Relaxed structures from a DFT study of these cases:
- N on Si's site with added H near the interface of SiO2 on Si(001)
- N on Si's site near the interface of SiO2 on Si(001)

They can include metastable forms and reference structures, such as a clean host or a free molecule. Learned potentials proposed many of the starting structures, and made any amorphous part.

A periodic cell (H7NO86Si165, charge +2), relaxed in r2SCAN:
259
Lattice="12.1738 0 0 0 12.1738 0 -0.3008 0.1299 29.8115" pbc="T T T"
O 0.958 8.335 0.016
O 5.957 6.085 0.11
Si 9.353 11.274 0.085
O 3.797 1.402 0.222
Si 2.454 8.959 0.403
Si 2.244 0.944 0.534
O 10.403 10.108 0.473
Si 4.465 5.569 0.63
Si 11.714 7.695 0.636
Si 7.107 10.581 0.612
Si 5.282 1.933 0.689
Si 11.891 3.927 0.734
Si 7.448 6.627 0.67
Si 9.544 3.298 0.896
O 9.862 0.319 1.011
Si 2.308 10.997 1.682
Si 3.505 7.351 1.835
Si 6.102 0.086 1.921
Si 7.189 8.606 1.929
Si 10.888 9.456 1.919
Si 1.093 2.449 1.955
Si 8.395 4.976 2.041
Si 12.084 5.884 1.996
Si 4.805 3.748 2.066
Si 9.643 1.403 2.218
Si 4.16 11.57 3.144
Si 5.313 8.015 3.244
Si 0.499 10.431 3.164
Si 2.906 3.147 3.313
Si 1.751 6.649 3.266
Si 9.023 9.103 3.332
Si 7.786 0.692 3.437
Si 6.625 4.289 3.413
Si 10.228 5.561 3.395
Si 11.559 1.795 3.456
Si 1.105 8.561 4.546
Si 3.529 1.229 4.565
Si 4.731 9.81 4.631
Si 10.851 3.687 4.71
Si 2.345 4.92 4.728
Si 5.967 6.178 4.652
Si 8.42 10.968 4.683
Si 12.106 12.123 4.729
Si 7.182 2.483 4.793
Si 9.628 7.351 4.765
Si 1.762 0.619 6.024
Si 5.312 1.837 6.03
Si 11.501 7.976 6.021
Si 2.909 9.162 5.978
Si 6.565 10.372 6.019
Si 9.035 3.078 6.096
Si 0.507 4.304 6.055
Si 4.179 5.52 6.055
Si 7.777 6.738 6.067
Si 10.241 11.567 6.055
Si 9.642 1.238 7.419
Si 1.131 2.459 7.388
Si 4.746 3.664 7.408
Si 8.376 4.905 7.433
Si 12.081 6.136 7.389
Si 3.539 7.353 7.382
Si 7.165 8.553 7.417
Si 10.857 9.762 7.42
Si 2.338 10.976 7.385
Si 5.953 12.196 7.388
Si 7.785 0.64 8.74
Si 10.252 5.509 8.741
Si 11.487 1.851 8.759
Si 2.943 3.05 8.788
Si 6.548 4.284 8.805
Si 1.731 6.715 8.756
Si 5.351 7.934 8.787
Si 9.011 9.155 8.761
Si 0.509 10.403 8.757
Si 4.14 11.579 8.766
Si -0.089 0.05 10.141
Si 7.181 2.45 10.131
Si 10.849 3.687 10.115
Si 2.356 4.892 10.129
Si 9.575 7.283 10.095
Si 1.109 8.554 10.077
Si 4.752 9.771 10.121
Si 8.405 10.998 10.098
Si 3.53 1.211 10.167
Si 5.893 6.101 10.193
Si 11.44 7.945 11.405
Si 5.363 1.852 11.51
Si 9.027 3.065 11.473
Si 0.572 4.232 11.483
Si 7.784 6.658 11.501
Si 2.918 9.146 11.457
Si 6.578 10.402 11.456
Si 10.228 11.63 11.45
Si 1.702 0.611 11.572
Si 4.066 5.519 11.644
Si 11.968 6.062 12.647
Si 7.153 8.538 12.743
Si 10.765 9.753 12.734
Si 9.653 1.271 12.847
Si 4.75 3.643 12.928
Si 8.386 4.822 12.889
Si 2.267 10.872 12.869
Si 6.014 12.217 12.864
Si 1.157 2.461 12.956
Si 3.386 7.426 12.979
Si 10.33 5.444 14.136
Si 8.935 9.174 14.087
Si 4.135 11.558 14.129
Si 7.855 0.705 14.248
Si 5.38 7.973 14.155
Si 0.406 10.071 14.157
Si 11.466 1.838 14.25
Si 6.559 4.22 14.328
Si 2.963 3.118 14.383
Si 2.008 7.481 14.994
N 0.549 8.55 15.134
Si 9.674 7.337 15.313
Si -0.123 12.033 15.428
Si 5.97 6.178 15.528
Si 4.949 9.846 15.513
Si 8.448 11.001 15.521
Si 10.911 3.703 15.639
Si 3.611 1.084 15.663
Si 2.402 5.107 15.735
Si 7.167 2.392 15.803
Si 11.495 8.256 16.378
Si 3.117 8.935 16.571
Si 7.957 6.633 16.671
Si 1.795 12.128 16.725
Si 10.412 11.152 16.813
Si 8.9 3.604 16.921
Si 6.522 10.956 16.861
Si 0.71 4.074 16.986
Si 5.562 1.044 17.052
Si 4.339 5.515 17.087
O 11.048 9.648 17.103
O 2.133 10.36 17.063
O 8.28 5.106 17.155
O 1.12 2.598 17.575
O -0.069 7.317 17.557
H 4.83 4.238 17.684
O 7.916 7.708 17.893
H 1.825 10.217 17.978
O 3.186 8.333 18.096
H 10.207 11.826 18.119
O 1.519 0.238 18.32
O 6.883 10.182 18.267
O 9.35 3.249 18.449
O 0.597 4.939 18.352
Si 4.234 7.227 18.725
Si 11.937 6.25 18.779
Si 1.603 1.773 18.898
Si 7.083 8.686 18.873
O 10.404 5.748 18.966
O 5.609 8.038 19
Si 4.613 1.315 19.242
O 3.164 2.089 19.187
Si 9.758 4.37 19.573
O 4.364 11.982 19.835
O 0.446 6.835 20.09
O 0.693 1.942 20.209
O 5.543 2.182 20.237
O 3.736 6.75 20.201
O 7.903 8.813 20.251
O 10.893 3.64 20.433
O 8.475 4.789 20.423
H 2.148 11.036 20.616
O 6.111 5.772 20.781
O 10.509 1.024 20.98
O 7.919 1.43 21.008
Si 11.518 2.294 21.052
O 8.794 11.154 21.12
Si 3.481 11.395 21.1
Si 4.758 6.38 21.432
H 2.482 8.276 21.38
Si 6.535 2.07 21.518
Si 7.322 4.993 21.517
Si 9.099 0.492 21.591
Si 8.142 9.741 21.568
Si 0.551 7.188 21.663
O 4.164 10.073 21.722
O 1.678 8.317 21.904
O 6.805 3.561 22.072
O 11.292 7.786 22.072
O 3.377 0.381 22.217
O 5.118 7.725 22.237
O 4.08 5.237 22.326
O 6.699 9.923 22.262
O 0.838 5.839 22.524
O 11.797 2.678 22.599
O 9.131 9.076 22.635
Si 5.258 9.291 22.618
O 5.865 1.156 22.681
O 7.784 5.894 22.779
O 9.946 4.577 23.14
O 9.07 0.616 23.203
Si 4.337 1.176 23.249
O 3.853 2.71 23.216
Si 10.373 8.292 23.285
Si 3.887 4.265 23.602
Si 11.029 3.538 23.752
Si 8.974 5.663 23.859
Si 1.083 5.424 24.073
O 9.782 7.034 24.124
O 5.027 9.461 24.214
O 2.466 4.634 24.25
O 11.276 9.202 24.275
O 11.309 0.231 24.448
Si 9.877 0.967 24.555
O -0.067 4.399 24.583
O 4.251 0.467 24.705
O 10.179 2.547 24.698
O 5.056 4.52 24.697
O 1.093 6.756 24.972
O 1.704 12.001 24.981
O 4.805 7.071 25.132
O 8.411 5.107 25.258
Si 5.449 8.516 25.47
O 7.075 8.498 25.625
Si 0.223 12.179 25.611
Si 3.09 0.115 25.783
O 9.057 0.49 25.847
Si 4.956 5.64 25.865
Si 11.18 9.419 25.885
O 9.589 9.444 26.15
O -0.251 10.796 26.345
Si 1.117 7.412 26.448
O 0.31 1.354 26.55
O 2.274 8.544 26.483
Si 8.066 9.291 26.642
O 2.908 1.411 26.748
Si 7.762 5.1 26.732
O 6.299 5.782 26.74
O 11.875 8.175 26.671
O 3.697 5.26 26.78
O 7.455 10.785 26.797
O 3.326 11.023 26.753
O 4.827 8.982 26.896
Si 8.282 12.132 27.145
O 7.456 3.586 27.191
Si 3.329 9.49 27.258
Si 1.548 1.954 27.451
O 1.384 6.223 27.536
O 1.741 3.572 27.609
O 7.269 1.064 27.729
O 8.74 5.913 27.744
Si 2.47 5.028 27.793
O 8.141 8.511 28.059
O 9.32 11.765 28.337
Si 7.275 2.534 28.392
Si 8.724 7.176 28.789
O 3.01 9.381 28.847
O 1.249 1.242 28.883
H -0.172 4.296 29.14
O 5.88 2.616 29.236
H 6.001 10.491 29.193
O 3.126 5.19 29.274
O 10.251 7.44 29.333
O 8.543 2.805 29.354

A periodic cell (H7NO86Si165, charge +1, net moment 1 μB), relaxed in r2SCAN:
259
Lattice="12.1738 0 0 0 12.1738 0 -0.3008 0.1299 29.8115" pbc="T T T"
O 0.961 8.33 0.013
O 5.965 6.075 0.107
Si 9.351 11.269 0.09
O 3.8 1.395 0.215
Si 2.455 8.954 0.413
Si 2.248 0.936 0.542
O 10.408 10.111 0.476
Si 4.474 5.561 0.641
Si 11.717 7.692 0.643
Si 7.107 10.572 0.62
Si 5.283 1.923 0.696
Si 11.899 3.92 0.743
Si 7.452 6.62 0.678
Si 9.551 3.294 0.903
O 9.855 0.324 1.001
Si 2.31 10.991 1.684
Si 3.508 7.344 1.835
Si 6.103 0.079 1.925
Si 7.192 8.595 1.934
Si 10.892 9.452 1.923
Si 1.101 2.44 1.96
Si 8.401 4.971 2.048
Si 12.086 5.88 1.996
Si 4.81 3.739 2.069
Si 9.646 1.398 2.221
Si 0.502 10.425 3.171
Si 4.161 11.563 3.151
Si 2.91 3.142 3.32
Si 1.754 6.644 3.27
Si 5.315 8.008 3.25
Si 9.027 9.097 3.336
Si 7.789 0.686 3.44
Si 6.628 4.283 3.418
Si 10.235 5.556 3.402
Si 11.564 1.784 3.459
Si 3.531 1.222 4.57
Si 1.108 8.553 4.551
Si 4.731 9.803 4.635
Si 10.856 3.678 4.713
Si 2.351 4.915 4.731
Si 5.972 6.172 4.656
Si 8.421 10.959 4.682
Si 12.11 12.115 4.736
Si 7.186 2.477 4.797
Si 9.633 7.346 4.771
Si 1.767 0.612 6.032
Si 5.313 1.832 6.034
Si 11.507 7.97 6.029
Si 2.912 9.155 5.985
Si 6.568 10.364 6.022
Si 9.037 3.071 6.099
Si 0.511 4.298 6.06
Si 4.181 5.518 6.06
Si 7.78 6.731 6.071
Si 10.242 11.557 6.058
Si 9.648 1.226 7.418
Si 1.133 2.452 7.394
Si 4.748 3.66 7.412
Si 8.385 4.899 7.438
Si 12.086 6.128 7.398
Si 3.543 7.348 7.392
Si 7.171 8.55 7.42
Si 10.862 9.756 7.427
Si 2.342 10.967 7.394
Si 5.957 12.188 7.391
Si 7.79 0.634 8.742
Si 10.253 5.501 8.745
Si 11.483 1.845 8.762
Si 2.94 3.051 8.793
Si 6.55 4.279 8.804
Si 1.735 6.712 8.766
Si 5.357 7.93 8.793
Si 9.017 9.141 8.765
Si 0.516 10.393 8.769
Si 4.149 11.57 8.774
Si -0.083 0.044 10.146
Si 7.186 2.445 10.13
Si 10.868 3.679 10.118
Si 2.352 4.888 10.145
Si 9.602 7.284 10.106
Si 1.109 8.545 10.097
Si 4.765 9.761 10.136
Si 8.412 10.99 10.098
Si 3.531 1.208 10.166
Si 5.903 6.097 10.2
Si 11.446 7.913 11.423
Si 5.366 1.845 11.505
Si 9.031 3.064 11.463
Si 0.55 4.253 11.491
Si 7.799 6.652 11.494
Si 2.926 9.141 11.464
Si 6.6 10.392 11.47
Si 10.233 11.622 11.452
Si 1.709 0.609 11.577
Si 4.07 5.519 11.645
Si -0.066 6.107 12.75
Si 10.795 9.744 12.729
Si 9.661 1.273 12.837
Si 7.194 8.524 12.76
Si 1.163 2.475 12.942
Si 4.753 3.635 12.924
Si 8.403 4.82 12.89
Si 2.296 10.877 12.879
Si 6.011 12.21 12.863
Si 3.42 7.431 12.989
Si 10.352 5.436 14.1
Si 8.978 9.174 14.107
Si 7.856 0.711 14.226
Si 11.477 1.84 14.237
Si 5.411 7.977 14.155
Si 0.415 10.12 14.152
Si 4.16 11.543 14.156
Si 6.567 4.212 14.314
Si 2.973 3.091 14.379
Si 2.022 7.502 14.98
N 0.53 8.566 15.123
Si 9.665 7.281 15.335
Si -0.092 12.07 15.438
Si 5.97 6.165 15.516
Si 4.957 9.81 15.542
Si 8.442 11.019 15.506
Si 10.906 3.704 15.616
Si 3.576 1.057 15.683
Si 2.422 5.106 15.698
Si 7.164 2.386 15.792
Si 11.446 8.347 16.288
Si 3.049 9.035 16.594
Si 7.929 6.609 16.691
Si 6.523 10.957 16.846
Si 10.399 11.223 16.776
Si 1.818 11.983 16.764
Si 8.9 3.592 16.904
Si 0.719 4.074 16.925
O 2.121 10.362 16.857
Si 5.554 1.039 17.032
Si 4.332 5.527 17.079
O 10.986 9.684 17.069
O 8.286 5.093 17.192
O 1.102 2.644 17.611
H 4.829 4.267 17.71
O -0.02 7.542 17.756
O 7.87 7.674 17.923
H 0.69 8.101 18.137
O 3.065 8.306 18.095
H 10.196 11.868 18.098
O 1.518 0.233 18.327
O 0.605 5.036 18.25
O 6.914 10.194 18.258
O 9.36 3.235 18.44
Si 4.181 7.256 18.697
Si 1.606 1.758 18.879
Si 11.925 6.205 18.876
Si 7.043 8.696 18.864
O 10.391 5.763 18.979
O 5.542 8.103 18.976
Si 4.615 1.315 19.222
O 3.165 2.087 19.184
Si 9.739 4.349 19.563
O 4.381 11.99 19.846
O 0.477 6.809 20.141
O 0.701 1.946 20.206
O 5.541 2.187 20.228
O 3.722 6.755 20.187
O 7.856 8.81 20.255
O 10.91 3.659 20.413
O 8.471 4.78 20.424
H 2.139 11.055 20.611
O 6.109 5.785 20.771
O 10.501 1.04 20.971
O 7.921 1.446 21.012
Si 11.527 2.299 21.034
O 8.78 11.159 21.105
Si 3.473 11.405 21.088
Si 4.748 6.391 21.412
H 2.483 8.327 21.44
Si 6.524 2.074 21.508
Si 7.309 4.995 21.511
Si 9.096 0.496 21.581
Si 8.121 9.749 21.555
Si 0.562 7.188 21.724
O 4.149 10.078 21.725
O 1.67 8.33 21.951
O 6.789 3.567 22.067
O 11.287 7.77 22.084
O 3.374 0.382 22.221
O 5.11 7.734 22.225
O 4.078 5.25 22.321
O 6.691 9.936 22.274
O 11.792 2.691 22.584
O 0.846 5.83 22.555
O 9.129 9.081 22.609
Si 5.246 9.299 22.613
O 5.866 1.156 22.677
O 7.781 5.891 22.774
O 9.956 4.595 23.144
O 9.076 0.596 23.196
Si 4.338 1.176 23.244
O 3.864 2.715 23.207
Si 10.355 8.298 23.285
Si 3.898 4.269 23.594
Si 11.026 3.537 23.747
Si 8.964 5.665 23.861
Si 1.091 5.403 24.103
O 9.757 7.046 24.126
O 5.016 9.46 24.212
O 2.477 4.62 24.256
O 11.266 9.202 24.27
O 11.318 0.238 24.443
Si 9.878 0.959 24.548
O -0.063 4.376 24.595
O 4.253 0.474 24.704
O 10.165 2.543 24.679
O 5.064 4.527 24.691
O 1.095 6.739 24.992
O 1.708 11.999 24.982
O 4.802 7.073 25.128
O 8.403 5.102 25.257
Si 5.445 8.518 25.468
O 7.071 8.502 25.62
Si 0.227 12.182 25.612
Si 3.095 0.117 25.784
O 9.066 0.48 25.843
Si 4.955 5.643 25.863
Si 11.176 9.419 25.885
O 9.586 9.441 26.146
O -0.253 10.796 26.337
Si 1.119 7.411 26.464
O 2.273 8.546 26.485
O 0.314 1.354 26.551
Si 8.062 9.29 26.644
O 2.91 1.411 26.747
Si 7.759 5.102 26.737
O 6.298 5.789 26.737
O 11.874 8.175 26.667
O 3.329 11.021 26.749
O 3.692 5.261 26.772
O 7.455 10.786 26.791
O 4.826 8.981 26.894
Si 8.287 12.13 27.146
O 7.45 3.591 27.197
Si 3.329 9.49 27.264
Si 1.552 1.952 27.459
O 1.745 3.572 27.606
O 1.389 6.224 27.55
O 7.28 1.07 27.719
O 8.742 5.92 27.737
Si 2.477 5.026 27.802
O 8.139 8.508 28.056
O 9.321 11.755 28.337
Si 7.279 2.535 28.399
Si 8.726 7.175 28.797
O 3.01 9.38 28.849
O 1.253 1.236 28.885
H -0.171 4.287 29.146
O 5.884 2.604 29.237
H 6.007 10.483 29.196
O 3.141 5.18 29.273
O 10.255 7.444 29.33
O 8.551 2.81 29.352

A periodic cell (H7NO86Si165, charge +1, net moment 1 μB), relaxed in r2SCAN:
259
Lattice="12.1738 0 0 0 12.1738 0 -0.3008 0.1299 29.8115" pbc="T T T"
O 0.957 8.33 0.015
O 5.959 6.078 0.109
Si 9.347 11.27 0.095
O 3.795 1.397 0.218
Si 2.452 8.954 0.41
Si 2.243 0.937 0.543
O 10.402 10.11 0.478
Si 4.468 5.564 0.639
Si 11.713 7.693 0.645
Si 7.102 10.574 0.622
Si 5.278 1.927 0.696
Si 11.893 3.923 0.743
Si 7.447 6.622 0.68
Si 9.545 3.295 0.904
O 9.854 0.322 1.008
Si 2.306 10.992 1.683
Si 3.504 7.346 1.835
Si 6.098 0.083 1.925
Si 7.187 8.597 1.936
Si 10.888 9.453 1.924
Si 1.095 2.443 1.96
Si 8.396 4.972 2.05
Si 12.082 5.881 1.998
Si 4.805 3.742 2.068
Si 9.641 1.401 2.224
Si 4.155 11.566 3.15
Si 0.497 10.428 3.171
Si 2.904 3.146 3.319
Si 1.749 6.647 3.271
Si 5.31 8.011 3.251
Si 9.022 9.1 3.337
Si 7.784 0.689 3.441
Si 6.622 4.286 3.418
Si 10.229 5.559 3.404
Si 11.559 1.79 3.46
Si 3.526 1.226 4.569
Si 1.103 8.556 4.551
Si 4.726 9.806 4.634
Si 10.851 3.683 4.715
Si 2.346 4.919 4.731
Si 5.967 6.175 4.657
Si 8.416 10.963 4.683
Si 12.105 12.119 4.734
Si 7.18 2.481 4.798
Si 9.628 7.349 4.773
Si 1.761 0.618 6.029
Si 5.307 1.835 6.034
Si 11.502 7.974 6.03
Si 2.907 9.159 5.985
Si 6.561 10.368 6.022
Si 9.031 3.075 6.099
Si 0.507 4.303 6.06
Si 4.177 5.521 6.061
Si 7.774 6.736 6.072
Si 10.237 11.561 6.057
Si 9.642 1.23 7.415
Si 1.13 2.458 7.394
Si 4.743 3.663 7.413
Si 8.38 4.903 7.438
Si 12.082 6.133 7.399
Si 3.538 7.351 7.393
Si 7.164 8.555 7.421
Si 10.858 9.761 7.427
Si 2.335 10.973 7.391
Si 5.951 12.193 7.392
Si 7.785 0.641 8.741
Si 10.247 5.505 8.744
Si 11.479 1.851 8.757
Si 2.937 3.056 8.797
Si 6.544 4.285 8.805
Si 1.731 6.715 8.767
Si 5.35 7.934 8.794
Si 9.01 9.147 8.763
Si 0.512 10.398 8.768
Si 4.139 11.578 8.772
Si -0.083 0.054 10.141
Si 7.183 2.452 10.132
Si 10.864 3.681 10.117
Si 2.349 4.892 10.15
Si 9.593 7.289 10.101
Si 1.107 8.55 10.095
Si 4.75 9.769 10.132
Si 8.407 10.997 10.096
Si 3.528 1.213 10.171
Si 5.895 6.101 10.203
Si 11.44 7.914 11.412
Si 10.233 11.634 11.445
Si 5.363 1.856 11.51
Si 9.027 3.072 11.466
Si 0.546 4.252 11.49
Si 7.793 6.657 11.492
Si 2.92 9.143 11.471
Si 6.584 10.406 11.457
Si 1.704 0.614 11.583
Si 4.065 5.525 11.653
Si -0.077 6.106 12.738
Si 7.166 8.537 12.738
Si 10.796 9.752 12.71
Si 9.66 1.279 12.838
Si 1.165 2.48 12.949
Si 4.75 3.644 12.934
Si 8.402 4.829 12.895
Si 2.289 10.879 12.886
Si 6.007 12.219 12.864
Si 3.416 7.436 13.003
Si 10.351 5.452 14.102
Si 8.96 9.192 14.053
Si 7.854 0.726 14.231
Si 11.471 1.857 14.241
Si 5.407 7.986 14.161
Si 0.408 10.088 14.151
Si 4.156 11.553 14.158
Si 6.567 4.225 14.321
Si 2.97 3.105 14.393
Si 2.05 7.504 15.017
N 0.535 8.549 15.122
Si 9.639 7.334 15.281
Si -0.065 12.068 15.417
Si 5.974 6.179 15.527
Si 4.945 9.823 15.541
Si 8.411 10.999 15.489
Si 10.92 3.725 15.631
Si 3.58 1.067 15.689
Si 2.423 5.111 15.727
Si 7.171 2.4 15.802
Si 11.501 8.178 16.297
Si 3.054 9.042 16.627
Si 7.948 6.633 16.676
Si 10.367 11.311 16.715
Si 1.831 11.986 16.773
Si 8.913 3.611 16.912
O 2.109 10.365 16.861
Si 6.509 10.955 16.862
Si 5.561 1.048 17.04
Si 0.726 4.086 16.972
Si 4.341 5.532 17.091
O 8.304 5.116 17.17
O 11.024 9.677 17.172
O 1.105 2.626 17.605
O -0.14 7.405 17.618
H 4.847 4.267 17.705
O 7.934 7.715 17.898
O 3.174 8.359 18.121
H 11.397 9.659 18.068
H 10.202 11.862 18.085
O 1.505 0.227 18.333
O 0.612 5 18.312
O 6.915 10.194 18.27
O 9.357 3.245 18.445
Si 4.225 7.259 18.71
Si 11.927 6.263 18.791
Si 1.605 1.755 18.885
Si 7.088 8.693 18.87
O 10.404 5.746 18.986
O 5.618 8.049 19.003
Si 4.619 1.314 19.232
O 3.166 2.078 19.184
Si 9.761 4.356 19.573
O 4.386 11.985 19.845
O 0.437 6.85 20.099
O 0.704 1.933 20.214
O 5.543 2.185 20.237
O 3.746 6.758 20.191
O 7.918 8.814 20.249
O 10.901 3.632 20.432
O 8.481 4.772 20.432
H 2.148 11.044 20.611
O 6.121 5.771 20.782
O 10.512 1.019 20.98
O 7.919 1.425 21.014
Si 11.532 2.286 21.048
O 8.808 11.149 21.122
Si 3.481 11.396 21.089
H 2.458 8.301 21.317
Si 4.763 6.385 21.418
Si 6.531 2.067 21.516
Si 7.325 4.986 21.52
Si 9.102 0.491 21.594
Si 8.141 9.74 21.569
Si 0.556 7.189 21.674
O 4.163 10.073 21.722
O 1.71 8.287 21.92
O 6.806 3.556 22.078
O 11.303 7.81 22.078
O 3.377 0.376 22.218
O 5.13 7.723 22.235
O 4.084 5.239 22.314
O 6.698 9.926 22.257
O 0.815 5.834 22.532
O 11.799 2.669 22.6
O 9.128 9.074 22.64
Si 5.256 9.29 22.611
O 5.865 1.154 22.683
O 7.791 5.887 22.782
O 9.954 4.572 23.146
O 9.074 0.609 23.206
Si 4.335 1.173 23.245
O 3.853 2.71 23.213
Si 10.373 8.295 23.292
Si 3.891 4.267 23.59
Si 11.034 3.528 23.753
Si 8.979 5.657 23.862
Si 1.081 5.418 24.077
O 9.79 7.029 24.122
O 2.47 4.638 24.238
O 5.03 9.459 24.21
O 11.271 9.205 24.285
O 11.31 0.224 24.453
Si 9.878 0.96 24.56
O -0.06 4.384 24.589
O 4.248 0.469 24.704
O 10.181 2.54 24.701
O 5.057 4.522 24.688
O 1.087 6.75 24.976
O 1.703 11.994 24.986
O 4.802 7.071 25.129
O 8.417 5.104 25.263
Si 5.449 8.515 25.467
O 7.074 8.497 25.626
Si 0.224 12.175 25.619
Si 3.091 0.113 25.785
O 9.058 0.483 25.851
Si 4.955 5.639 25.859
Si 11.177 9.417 25.897
O 9.587 9.439 26.159
O -0.252 10.794 26.354
Si 1.118 7.408 26.452
O 2.274 8.542 26.479
O 0.311 1.352 26.553
O 2.907 1.407 26.75
Si 7.762 5.1 26.737
O 6.299 5.782 26.732
O 11.876 8.171 26.675
Si 8.062 9.288 26.65
O 3.695 5.254 26.772
O 7.452 10.784 26.796
O 3.327 11.018 26.751
O 4.826 8.979 26.893
O 7.452 3.588 27.196
Si 8.28 12.129 27.152
Si 3.328 9.486 27.261
Si 1.549 1.949 27.459
O 1.388 6.218 27.536
O 1.745 3.569 27.608
O 7.27 1.067 27.726
O 8.737 5.917 27.745
Si 2.475 5.023 27.796
O 8.134 8.507 28.063
O 9.315 11.759 28.342
Si 7.273 2.535 28.4
Si 8.721 7.174 28.801
O 3.006 9.374 28.846
O 1.248 1.236 28.886
H -0.176 4.292 29.146
O 5.878 2.61 29.238
H 6.004 10.485 29.198
O 3.135 5.185 29.271
O 10.25 7.443 29.334
O 8.544 2.808 29.356
